Relaxed structures from a DFT study of the etch step (*Si)2(*SiH)Si(NH2) + H2O(g) → (*Si)2(*SiH)Si(OH) + NH3(g) (H2O replacing NH2) on Si(100)-(2×1), with one NH2 and one H on each dimer, and every NH2 on the same side of the row

They can include metastable forms, forms that only their symmetry keeps from distorting, and reference structures, such as a clean host or a free molecule. Many lattices were held, and may come from another functional. Learned potentials proposed many of the starting structures, and made any amorphous part.

A slab (30 H, 4 N, 1 O and 56 Si atoms), relaxed in r2SCAN+rVV10 with the first 32 atoms held:
91
Lattice="10.8715 0 0 0 10.8715 0 0 0 27.5" pbc="T T F"
H 0.806 0.806 6.005
H 6.239 0.804 6
H 1.912 1.912 6.005
H 7.35 1.914 6
H 3.524 3.524 6.005
H 8.957 3.522 6
H 4.63 4.63 6.005
H 10.068 4.632 6
H 0.804 6.239 6
H 6.242 6.242 6.005
H 7.348 7.348 6.005
H 1.914 7.35 6
H 3.522 8.957 6
H 8.959 8.959 6.005
H 4.632 10.068 6
H 10.066 10.066 6.005
Si 0 0 6.928
Si 5.436 0 6.928
Si 2.718 2.718 6.928
Si 8.154 2.718 6.928
Si 0 5.436 6.928
Si 5.436 5.436 6.928
Si 2.718 8.154 6.928
Si 8.154 8.154 6.928
Si 4.077 1.359 8.287
Si 9.513 1.359 8.287
Si 1.359 4.077 8.287
Si 6.795 4.077 8.287
Si 4.077 6.795 8.287
Si 9.513 6.795 8.287
Si 1.359 9.513 8.287
Si 6.795 9.513 8.287
Si 8.13 0.025 9.642
Si 5.459 2.699 9.643
Si 10.846 2.742 9.64
Si 8.17 5.414 9.642
Si 2.696 5.46 9.643
Si 0.026 8.133 9.641
Si 5.411 8.176 9.643
Si 2.741 10.844 9.64
Si 1.356 1.353 10.907
Si 4.084 4.086 10.92
Si 6.789 6.794 10.921
Si 9.515 9.514 10.913
Si 6.794 1.362 11.079
Si 9.506 4.077 11.075
Si 1.364 6.8 11.08
Si 4.074 9.509 11.081
Si 0 0.001 12.235
Si 2.728 2.704 12.21
Si 8.161 8.149 12.223
Si 5.429 5.447 12.258
Si 8.155 2.715 12.482
Si 10.87 5.437 12.461
Si 2.727 8.146 12.494
Si 5.442 10.863 12.471
Si 9.598 1.294 13.731
Si 4.007 1.424 13.711
Si 1.44 3.999 13.674
Si 6.725 4.153 13.731
Si 9.442 6.863 13.714
Si 6.888 9.443 13.704
Si 1.284 9.585 13.722
Si 4.169 6.743 13.777
Si 2.208 0.511 14.929
Si 4.918 3.224 14.922
Si 3.202 4.927 14.933
Si 7.655 5.946 14.945
Si 10.356 8.661 14.929
Si 0.527 2.243 14.95
Si 5.989 7.69 15
Si 8.662 10.385 14.96
H 2.585 0.144 16.331
H 5.274 2.837 16.327
H 8.068 5.561 16.331
H 10.736 8.28 16.327
N 0.259 2.789 16.592
N 2.757 5.298 16.6
N 5.789 8.225 16.634
N 8.321 10.861 16.601
H 7.87 0.888 16.719
H 10.499 3.578 16.687
H 2.329 6.208 16.735
H 5.184 9.019 16.803
H 2.143 4.595 17.008
H 7.829 10.167 17.155
H 10.843 2.072 17.251
H 5.624 7.484 17.313
H 4.371 5.398 17.487
O 5.271 5.6 17.84
H 5.694 4.748 17.979

A slab (30 H, 4 N, 1 O and 56 Si atoms), relaxed in r2SCAN+rVV10 with the first 32 atoms held:
91
Lattice="10.8715 0 0 0 10.8715 0 0 0 27.5" pbc="T T F"
H 0.806 0.806 6.005
H 6.239 0.804 6
H 1.912 1.912 6.005
H 7.35 1.914 6
H 3.524 3.524 6.005
H 8.957 3.522 6
H 4.63 4.63 6.005
H 10.068 4.632 6
H 0.804 6.239 6
H 6.242 6.242 6.005
H 7.348 7.348 6.005
H 1.914 7.35 6
H 3.522 8.957 6
H 8.959 8.959 6.005
H 4.632 10.068 6
H 10.066 10.066 6.005
Si 0 0 6.928
Si 5.436 0 6.928
Si 2.718 2.718 6.928
Si 8.154 2.718 6.928
Si 0 5.436 6.928
Si 5.436 5.436 6.928
Si 2.718 8.154 6.928
Si 8.154 8.154 6.928
Si 4.077 1.359 8.287
Si 9.513 1.359 8.287
Si 1.359 4.077 8.287
Si 6.795 4.077 8.287
Si 4.077 6.795 8.287
Si 9.513 6.795 8.287
Si 1.359 9.513 8.287
Si 6.795 9.513 8.287
Si 8.132 0.024 9.648
Si 5.465 2.695 9.648
Si 10.845 2.742 9.636
Si 8.166 5.415 9.635
Si 2.7 5.458 9.643
Si 0.017 8.141 9.647
Si 5.413 8.176 9.642
Si 2.746 10.839 9.634
Si 1.353 1.343 10.893
Si 4.098 4.095 10.926
Si 6.803 6.803 10.917
Si 9.501 9.51 10.937
Si 6.791 1.351 11.092
Si 9.492 4.071 11.063
Si 1.368 6.805 11.071
Si 4.089 9.522 11.079
Si 10.87 0.007 12.239
Si 2.743 2.679 12.186
Si 5.453 5.465 12.262
Si 8.135 8.156 12.258
Si 10.85 5.445 12.429
Si 8.152 2.715 12.488
Si 2.731 8.164 12.476
Si 5.487 10.815 12.499
Si 1.369 3.944 13.605
Si 9.572 1.271 13.744
Si 4.026 1.398 13.691
Si 6.755 4.186 13.744
Si 9.451 6.863 13.716
Si 1.289 9.589 13.718
Si 4.177 6.781 13.756
Si 6.796 9.296 13.798
Si 3.197 4.87 14.682
Si 2.224 0.509 14.924
Si 0.521 2.213 14.941
Si 4.925 3.22 14.879
Si 10.357 8.669 14.917
Si 8.603 10.347 14.932
Si 7.689 5.97 14.982
Si 5.803 7.499 15.378
H 2.594 0.155 16.333
H 5.169 2.927 16.33
H 8.176 5.451 16.313
H 10.748 8.282 16.316
H 5.632 9.74 16.286
N 2.697 5.303 16.462
H 1.999 6.045 16.485
N 8.326 -0.001 16.581
N 0.328 2.843 16.582
O 5.19 6.289 16.596
N 5.639 8.77 16.566
H 7.953 0.935 16.69
H 10.47 3.549 16.653
H 3.594 5.663 16.872
H 2.308 4.492 16.95
H 5.88 6.046 17.224
H 7.785 10.228 17.151
H 0.118 2.128 17.273
H 5.041 8.603 17.364

A slab (30 H, 4 N, 1 O and 56 Si atoms), relaxed in r2SCAN+rVV10 with the first 32 atoms held:
91
Lattice="10.8715 0 0 0 10.8715 0 0 0 27.5" pbc="T T F"
H 0.806 0.806 6.005
H 6.239 0.804 6
H 1.912 1.912 6.005
H 7.35 1.914 6
H 3.524 3.524 6.005
H 8.957 3.522 6
H 4.63 4.63 6.005
H 10.068 4.632 6
H 0.804 6.239 6
H 6.242 6.242 6.005
H 7.348 7.348 6.005
H 1.914 7.35 6
H 3.522 8.957 6
H 8.959 8.959 6.005
H 4.632 10.068 6
H 10.066 10.066 6.005
Si 0 0 6.928
Si 5.436 0 6.928
Si 2.718 2.718 6.928
Si 8.154 2.718 6.928
Si 0 5.436 6.928
Si 5.436 5.436 6.928
Si 2.718 8.154 6.928
Si 8.154 8.154 6.928
Si 4.077 1.359 8.287
Si 9.513 1.359 8.287
Si 1.359 4.077 8.287
Si 6.795 4.077 8.287
Si 4.077 6.795 8.287
Si 9.513 6.795 8.287
Si 1.359 9.513 8.287
Si 6.795 9.513 8.287
Si 8.129 0.023 9.638
Si 5.455 2.696 9.641
Si 10.851 2.744 9.64
Si 8.179 5.415 9.64
Si 2.696 5.457 9.646
Si 0.028 8.123 9.642
Si 5.41 8.177 9.639
Si 2.735 10.855 9.643
Si 1.362 1.373 10.923
Si 4.075 4.074 10.923
Si 6.79 6.792 10.91
Si 9.515 9.509 10.904
Si 6.792 1.359 11.072
Si 9.524 4.085 11.076
Si 1.363 6.791 11.091
Si 4.065 9.506 11.07
Si 5.447 5.425 12.233
Si 8.155 8.151 12.217
Si 0.001 10.868 12.217
Si 2.726 2.719 12.257
Si 8.167 2.721 12.452
Si 0.024 5.417 12.502
Si 2.734 8.137 12.492
Si 5.426 10.858 12.454
Si 9.601 1.303 13.689
Si 4.018 1.413 13.718
Si 6.736 4.13 13.706
Si 4.178 6.694 13.736
Si 9.435 6.871 13.715
Si 6.866 9.444 13.691
Si 1.279 9.589 13.716
Si 1.483 4.003 13.786
Si 2.209 0.505 14.932
Si 4.924 3.229 14.884
Si 7.643 5.934 14.922
Si 5.962 7.67 14.949
Si 10.292 8.728 14.909
Si 8.614 10.439 14.922
Si 0.502 2.216 14.968
H 1.195 6.832 15.028
Si 3.183 5.043 15.13
N 1.764 6.44 15.778
H 2.579 0.112 16.331
H 5.375 2.796 16.26
H 8.028 5.565 16.324
H 2.214 7.216 16.261
H 10.627 8.392 16.331
H 1.139 5.999 16.451
N 8.292 0.057 16.565
N 0.133 2.651 16.615
N 5.67 8.184 16.594
H 7.818 0.946 16.671
H 10.397 3.454 16.739
H 5.156 9.048 16.713
O 3.411 5.039 16.811
H 4.017 4.344 17.09
H 7.829 10.237 17.145
H 10.654 1.895 17.194
H 5.312 7.487 17.237

A slab (30 H, 4 N, 1 O and 56 Si atoms), relaxed in r2SCAN+rVV10 with the first 32 atoms held:
91
Lattice="10.8715 0 0 0 10.8715 0 0 0 27.5" pbc="T T F"
H 0.806 0.806 6.005
H 6.239 0.804 6
H 1.912 1.912 6.005
H 7.35 1.914 6
H 3.524 3.524 6.005
H 8.957 3.522 6
H 4.63 4.63 6.005
H 10.068 4.632 6
H 0.804 6.239 6
H 6.242 6.242 6.005
H 7.348 7.348 6.005
H 1.914 7.35 6
H 3.522 8.957 6
H 8.959 8.959 6.005
H 4.632 10.068 6
H 10.066 10.066 6.005
Si 0 0 6.928
Si 5.436 0 6.928
Si 2.718 2.718 6.928
Si 8.154 2.718 6.928
Si 0 5.436 6.928
Si 5.436 5.436 6.928
Si 2.718 8.154 6.928
Si 8.154 8.154 6.928
Si 4.077 1.359 8.287
Si 9.513 1.359 8.287
Si 1.359 4.077 8.287
Si 6.795 4.077 8.287
Si 4.077 6.795 8.287
Si 9.513 6.795 8.287
Si 1.359 9.513 8.287
Si 6.795 9.513 8.287
Si 8.132 0.021 9.641
Si 5.453 2.697 9.642
Si 10.85 2.744 9.641
Si 8.18 5.413 9.641
Si 2.693 5.458 9.644
Si 0.023 8.126 9.64
Si 5.414 8.175 9.64
Si 2.737 10.855 9.642
Si 1.361 1.37 10.922
Si 4.069 4.074 10.923
Si 6.8 6.796 10.913
Si 9.511 9.503 10.912
Si 6.795 1.361 11.072
Si 9.525 4.088 11.08
Si 1.35 6.785 11.084
Si 4.07 9.508 11.07
Si 5.443 5.431 12.223
Si 8.17 8.136 12.239
Si 0.004 10.864 12.217
Si 2.706 2.732 12.26
Si 8.169 2.718 12.459
Si 0.007 5.431 12.511
Si 2.715 8.142 12.469
Si 5.439 10.858 12.458
Si 9.602 1.291 13.697
Si 4.012 1.414 13.703
Si 6.742 4.148 13.702
Si 4.169 6.731 13.707
Si 6.88 9.445 13.7
Si 1.282 9.578 13.708
Si 1.432 4.014 13.79
Si 9.447 6.861 13.759
Si 2.221 0.489 14.919
Si 4.962 3.195 14.899
Si 3.289 4.931 14.94
Si 7.625 5.95 14.935
Si 5.946 7.68 14.949
Si 10.344 8.695 14.93
Si 8.652 10.405 14.94
Si 0.513 2.187 14.97
H 2.591 0.108 16.322
H 5.332 2.834 16.308
H 7.944 5.564 16.346
H 10.717 8.404 16.349
O 3.061 5.443 16.522
N 0.081 5.622 16.477
N 8.317 0.017 16.585
H 0.866 6.258 16.57
N 5.619 8.19 16.587
H 7.798 0.881 16.693
N 0.12 2.523 16.651
H 5.13 9.073 16.676
H 10.127 3.048 16.751
H 0.348 4.765 16.955
H 10.171 6.029 16.978
H 2.811 4.744 17.137
H 0.009 1.676 17.201
H 5.152 7.506 17.173
H 7.887 10.177 17.166

A slab (30 H, 4 N, 1 O and 56 Si atoms), relaxed in r2SCAN+rVV10 with the first 32 atoms held:
91
Lattice="10.8715 0 0 0 10.8715 0 0 0 27.5" pbc="T T F"
H 0.806 0.806 6.005
H 6.239 0.804 6
H 1.912 1.912 6.005
H 7.35 1.914 6
H 3.524 3.524 6.005
H 8.957 3.522 6
H 4.63 4.63 6.005
H 10.068 4.632 6
H 0.804 6.239 6
H 6.242 6.242 6.005
H 7.348 7.348 6.005
H 1.914 7.35 6
H 3.522 8.957 6
H 8.959 8.959 6.005
H 4.632 10.068 6
H 10.066 10.066 6.005
Si 0 0 6.928
Si 5.436 0 6.928
Si 2.718 2.718 6.928
Si 8.154 2.718 6.928
Si 0 5.436 6.928
Si 5.436 5.436 6.928
Si 2.718 8.154 6.928
Si 8.154 8.154 6.928
Si 4.077 1.359 8.287
Si 9.513 1.359 8.287
Si 1.359 4.077 8.287
Si 6.795 4.077 8.287
Si 4.077 6.795 8.287
Si 9.513 6.795 8.287
Si 1.359 9.513 8.287
Si 6.795 9.513 8.287
Si 8.131 0.024 9.642
Si 5.46 2.699 9.642
Si 10.846 2.742 9.641
Si 8.17 5.414 9.642
Si 2.695 5.46 9.643
Si 0.025 8.132 9.641
Si 5.411 8.177 9.643
Si 2.741 10.844 9.64
Si 1.356 1.353 10.908
Si 4.082 4.085 10.919
Si 6.789 6.794 10.92
Si 9.515 9.514 10.914
Si 6.794 1.361 11.079
Si 9.506 4.077 11.076
Si 1.364 6.8 11.08
Si 4.074 9.509 11.081
Si 0 0.001 12.236
Si 2.727 2.704 12.212
Si 8.16 8.149 12.223
Si 5.429 5.446 12.254
Si 8.157 2.713 12.482
Si 0 5.436 12.463
Si 2.726 8.146 12.493
Si 5.442 10.863 12.471
Si 9.599 1.294 13.733
Si 4.007 1.423 13.712
Si 1.441 3.999 13.678
Si 6.726 4.153 13.725
Si 9.445 6.864 13.714
Si 6.887 9.443 13.706
Si 1.284 9.585 13.722
Si 4.169 6.742 13.772
Si 2.208 0.51 14.93
Si 4.92 3.224 14.919
Si 3.205 4.928 14.935
Si 7.654 5.945 14.938
Si 10.357 8.662 14.931
Si 0.528 2.243 14.953
Si 5.987 7.689 14.997
Si 8.662 10.385 14.962
H 2.587 0.142 16.332
H 5.281 2.847 16.326
H 8.058 5.558 16.327
H 10.737 8.28 16.328
N 0.26 2.783 16.595
N 2.768 5.303 16.602
N 5.793 8.205 16.636
N 8.326 10.859 16.603
H 7.871 0.884 16.727
H 10.508 3.577 16.697
H 2.34 6.214 16.738
H 5.204 9.008 16.816
H 2.16 4.601 17.019
H 7.848 10.163 17.166
H 10.848 2.066 17.255
H 5.614 7.456 17.306
H 4.365 5.414 17.54
H 5.764 4.821 17.842
O 5.238 5.618 17.953

A slab (30 H, 4 N, 1 O and 56 Si atoms), relaxed in r2SCAN+rVV10 with the first 32 atoms held:
91
Lattice="10.8715 0 0 0 10.8715 0 0 0 27.5" pbc="T T F"
H 0.806 0.806 6.005
H 6.239 0.804 6
H 1.912 1.912 6.005
H 7.35 1.914 6
H 3.524 3.524 6.005
H 8.957 3.522 6
H 4.63 4.63 6.005
H 10.068 4.632 6
H 0.804 6.239 6
H 6.242 6.242 6.005
H 7.348 7.348 6.005
H 1.914 7.35 6
H 3.522 8.957 6
H 8.959 8.959 6.005
H 4.632 10.068 6
H 10.066 10.066 6.005
Si 0 0 6.928
Si 5.436 0 6.928
Si 2.718 2.718 6.928
Si 8.154 2.718 6.928
Si 0 5.436 6.928
Si 5.436 5.436 6.928
Si 2.718 8.154 6.928
Si 8.154 8.154 6.928
Si 4.077 1.359 8.287
Si 9.513 1.359 8.287
Si 1.359 4.077 8.287
Si 6.795 4.077 8.287
Si 4.077 6.795 8.287
Si 9.513 6.795 8.287
Si 1.359 9.513 8.287
Si 6.795 9.513 8.287
Si 8.131 0.024 9.642
Si 5.46 2.698 9.642
Si 10.847 2.741 9.64
Si 8.171 5.414 9.642
Si 2.695 5.46 9.642
Si 0.025 8.133 9.641
Si 5.412 8.176 9.643
Si 2.741 10.844 9.64
Si 1.356 1.352 10.908
Si 4.082 4.083 10.918
Si 6.79 6.794 10.92
Si 9.515 9.514 10.914
Si 6.794 1.361 11.079
Si 9.507 4.076 11.075
Si 1.364 6.8 11.08
Si 4.075 9.509 11.081
Si 0.001 0 12.235
Si 2.727 2.703 12.212
Si 8.16 8.149 12.224
Si 5.429 5.444 12.252
Si 8.158 2.713 12.481
Si 0 5.435 12.462
Si 2.727 8.146 12.493
Si 5.443 10.863 12.471
Si 9.601 1.294 13.732
Si 4.006 1.422 13.711
Si 1.442 3.999 13.678
Si 6.726 4.152 13.724
Si 9.445 6.864 13.714
Si 6.889 9.444 13.707
Si 1.285 9.584 13.722
Si 4.172 6.741 13.77
Si 2.209 0.51 14.931
Si 4.92 3.223 14.917
Si 3.207 4.928 14.934
Si 7.653 5.945 14.937
Si 10.357 8.661 14.931
Si 0.529 2.243 14.954
Si 5.988 7.689 14.996
Si 8.664 10.387 14.963
H 2.588 0.143 16.332
H 5.281 2.843 16.324
H 8.057 5.556 16.326
H 10.737 8.279 16.328
N 0.264 2.784 16.597
N 2.775 5.305 16.602
N 5.788 8.203 16.634
N 8.335 10.866 16.603
H 7.883 0.892 16.729
H 10.516 3.58 16.7
H 2.335 6.21 16.737
H 5.213 9.015 16.815
H 2.177 4.596 17.024
H 7.863 10.172 17.174
H 10.851 2.069 17.257
H 5.607 7.457 17.306
H 4.379 5.41 17.529
H 5.781 4.812 17.805
O 5.256 5.607 17.935

A slab (30 H, 4 N, 1 O and 56 Si atoms), relaxed in r2SCAN+rVV10 with the first 32 atoms held:
91
Lattice="10.8715 0 0 0 10.8715 0 0 0 27.5" pbc="T T F"
H 0.806 0.806 6.005
H 6.239 0.804 6
H 1.912 1.912 6.005
H 7.35 1.914 6
H 3.524 3.524 6.005
H 8.957 3.522 6
H 4.63 4.63 6.005
H 10.068 4.632 6
H 0.804 6.239 6
H 6.242 6.242 6.005
H 7.348 7.348 6.005
H 1.914 7.35 6
H 3.522 8.957 6
H 8.959 8.959 6.005
H 4.632 10.068 6
H 10.066 10.066 6.005
Si 0 0 6.928
Si 5.436 0 6.928
Si 2.718 2.718 6.928
Si 8.154 2.718 6.928
Si 0 5.436 6.928
Si 5.436 5.436 6.928
Si 2.718 8.154 6.928
Si 8.154 8.154 6.928
Si 4.077 1.359 8.287
Si 9.513 1.359 8.287
Si 1.359 4.077 8.287
Si 6.795 4.077 8.287
Si 4.077 6.795 8.287
Si 9.513 6.795 8.287
Si 1.359 9.513 8.287
Si 6.795 9.513 8.287
Si 8.127 0.023 9.641
Si 5.452 2.693 9.642
Si 10.852 2.741 9.643
Si 8.183 5.415 9.64
Si 2.694 5.455 9.643
Si 0.021 8.125 9.64
Si 5.412 8.181 9.641
Si 2.743 10.855 9.642
Si 1.367 1.368 10.922
Si 4.068 4.069 10.922
Si 6.803 6.802 10.908
Si 9.506 9.504 10.908
Si 6.786 1.355 11.078
Si 9.518 4.079 11.079
Si 1.357 6.789 11.079
Si 4.081 9.522 11.079
Si 5.454 5.425 12.205
Si 8.146 8.162 12.243
Si 0.011 10.853 12.204
Si 2.718 2.718 12.27
Si 8.155 2.714 12.458
Si 0.008 5.428 12.494
Si 2.722 8.153 12.459
Si 5.438 10.87 12.496
Si 9.597 1.276 13.668
Si 6.72 4.137 13.705
Si 4.161 6.71 13.668
Si 9.438 6.869 13.72
Si 1.298 9.587 13.704
Si 4.006 1.43 13.757
Si 1.432 4.003 13.781
Si 6.868 9.44 13.757
Si 7.643 5.932 14.919
Si 5.917 7.618 14.949
Si 10.375 8.665 14.919
Si 8.69 10.392 14.949
Si 2.203 0.495 14.953
Si 0.475 2.188 14.959
Si 4.941 3.233 14.954
Si 3.248 4.96 14.959
H 2.545 0.054 16.337
H 5.382 2.89 16.337
H 8.011 5.561 16.325
H 10.746 8.297 16.325
N 8.461 0.068 16.598
N 10.859 2.554 16.606
N 2.88 5.446 16.606
N 5.369 7.845 16.599
H 7.738 0.766 16.739
H 4.668 8.564 16.741
H 10.469 3.477 16.758
H 1.962 5.848 16.753
H 10.216 1.864 16.989
H 3.576 6.08 16.993
H 6.082 7.944 17.311
H 8.366 10.228 17.312
H 1.834 2.522 17.395
O 2.801 2.635 17.446
H 2.905 3.602 17.392

A slab (30 H, 4 N, 1 O and 56 Si atoms), relaxed in r2SCAN+rVV10 with the first 32 atoms held:
91
Lattice="10.8715 0 0 0 10.8715 0 0 0 27.5" pbc="T T F"
H 0.806 0.806 6.005
H 6.239 0.804 6
H 1.912 1.912 6.005
H 7.35 1.914 6
H 3.524 3.524 6.005
H 8.957 3.522 6
H 4.63 4.63 6.005
H 10.068 4.632 6
H 0.804 6.239 6
H 6.242 6.242 6.005
H 7.348 7.348 6.005
H 1.914 7.35 6
H 3.522 8.957 6
H 8.959 8.959 6.005
H 4.632 10.068 6
H 10.066 10.066 6.005
Si 0 0 6.928
Si 5.436 0 6.928
Si 2.718 2.718 6.928
Si 8.154 2.718 6.928
Si 0 5.436 6.928
Si 5.436 5.436 6.928
Si 2.718 8.154 6.928
Si 8.154 8.154 6.928
Si 4.077 1.359 8.287
Si 9.513 1.359 8.287
Si 1.359 4.077 8.287
Si 6.795 4.077 8.287
Si 4.077 6.795 8.287
Si 9.513 6.795 8.287
Si 1.359 9.513 8.287
Si 6.795 9.513 8.287
Si 8.131 0.025 9.642
Si 5.46 2.699 9.642
Si 10.847 2.741 9.641
Si 8.171 5.413 9.642
Si 2.696 5.46 9.643
Si 0.026 8.132 9.641
Si 5.412 8.176 9.643
Si 2.742 10.843 9.639
Si 1.355 1.351 10.906
Si 4.083 4.083 10.918
Si 6.788 6.792 10.921
Si 9.516 9.514 10.912
Si 6.795 1.363 11.079
Si 9.506 4.075 11.076
Si 1.365 6.8 11.08
Si 4.075 9.508 11.082
Si 0 -0.001 12.235
Si 2.727 2.701 12.208
Si 8.162 8.148 12.221
Si 5.43 5.442 12.256
Si 8.155 2.715 12.485
Si 10.87 5.436 12.461
Si 2.728 8.145 12.494
Si 5.441 10.865 12.47
Si 9.599 1.293 13.731
Si 4.008 1.427 13.711
Si 1.442 3.998 13.672
Si 6.724 4.152 13.734
Si 9.442 6.862 13.713
Si 6.888 9.444 13.7
Si 1.285 9.584 13.722
Si 4.171 6.739 13.773
Si 2.211 0.511 14.927
Si 0.529 2.241 14.949
Si 4.922 3.221 14.933
Si 3.205 4.923 14.931
Si 7.657 5.944 14.946
Si 10.357 8.659 14.928
Si 5.989 7.692 14.993
Si 8.663 10.383 14.958
H 2.589 0.144 16.33
H 5.275 2.828 16.334
H 8.071 5.563 16.332
H 10.736 8.278 16.326
N 0.255 2.785 16.592
N 2.73 5.315 16.59
N 5.781 8.238 16.622
N 8.325 10.853 16.601
H 7.868 0.878 16.721
H 10.483 3.565 16.681
H 2.248 6.205 16.681
H 5.209 9.06 16.769
H 2.13 4.597 16.994
H 10.838 2.063 17.245
H 7.835 10.156 17.153
H 5.571 7.517 17.311
H 4.283 5.494 17.532
O 5.186 5.686 17.89
H 5.266 5.163 18.691

A slab (27 H, 3 N, 1 O and 56 Si atoms), relaxed in r2SCAN+rVV10 with the first 32 atoms held:
87
Lattice="10.8715 0 0 0 10.8715 0 0 0 27.5" pbc="T T F"
H 0.806 0.806 6.005
H 6.239 0.804 6
H 1.912 1.912 6.005
H 7.35 1.914 6
H 3.524 3.524 6.005
H 8.957 3.522 6
H 4.63 4.63 6.005
H 10.068 4.632 6
H 0.804 6.239 6
H 6.242 6.242 6.005
H 7.348 7.348 6.005
H 1.914 7.35 6
H 3.522 8.957 6
H 8.959 8.959 6.005
H 4.632 10.068 6
H 10.066 10.066 6.005
Si 0 0 6.928
Si 5.436 0 6.928
Si 2.718 2.718 6.928
Si 8.154 2.718 6.928
Si 0 5.436 6.928
Si 5.436 5.436 6.928
Si 2.718 8.154 6.928
Si 8.154 8.154 6.928
Si 4.077 1.359 8.287
Si 9.513 1.359 8.287
Si 1.359 4.077 8.287
Si 6.795 4.077 8.287
Si 4.077 6.795 8.287
Si 9.513 6.795 8.287
Si 1.359 9.513 8.287
Si 6.795 9.513 8.287
Si 8.132 0.023 9.643
Si 5.463 2.695 9.64
Si 10.848 2.741 9.64
Si 8.169 5.415 9.643
Si 2.695 5.461 9.642
Si 0.022 8.136 9.642
Si 5.412 8.176 9.643
Si 2.741 10.843 9.64
Si 1.355 1.351 10.908
Si 4.085 4.082 10.909
Si 6.788 6.794 10.924
Si 9.513 9.516 10.921
Si 6.797 1.358 11.081
Si 9.507 4.076 11.073
Si 1.362 6.804 11.078
Si 4.074 9.506 11.082
Si 0.001 0.004 12.244
Si 2.737 2.699 12.201
Si 8.159 8.148 12.232
Si 5.427 5.438 12.25
Si 8.163 2.711 12.48
Si 10.87 5.439 12.457
Si 2.723 8.148 12.494
Si 5.443 10.858 12.473
Si 9.6 1.299 13.746
Si 4.012 1.423 13.707
Si 1.448 4.001 13.653
Si 6.727 4.143 13.718
Si 9.447 6.864 13.721
Si 6.887 9.443 13.719
Si 1.284 9.586 13.73
Si 4.156 6.728 13.764
Si 2.214 0.516 14.93
Si 0.545 2.258 14.945
Si 4.929 3.218 14.918
Si 3.2 4.915 14.937
Si 7.651 5.937 14.932
Si 10.361 8.659 14.943
Si 5.969 7.671 14.975
Si 8.669 10.384 14.972
H 2.593 0.157 16.333
H 5.294 2.835 16.32
H 8.033 5.555 16.329
H 10.735 8.28 16.34
O 2.704 5.281 16.482
N 0.332 2.868 16.578
N 5.693 8.188 16.617
N 8.348 10.865 16.614
H 7.854 0.869 16.741
H 10.523 3.617 16.668
H 5.176 9.052 16.725
H 2.096 4.616 16.84
H 7.93 10.158 17.209
H 0.125 2.17 17.284
H 5.305 7.499 17.252
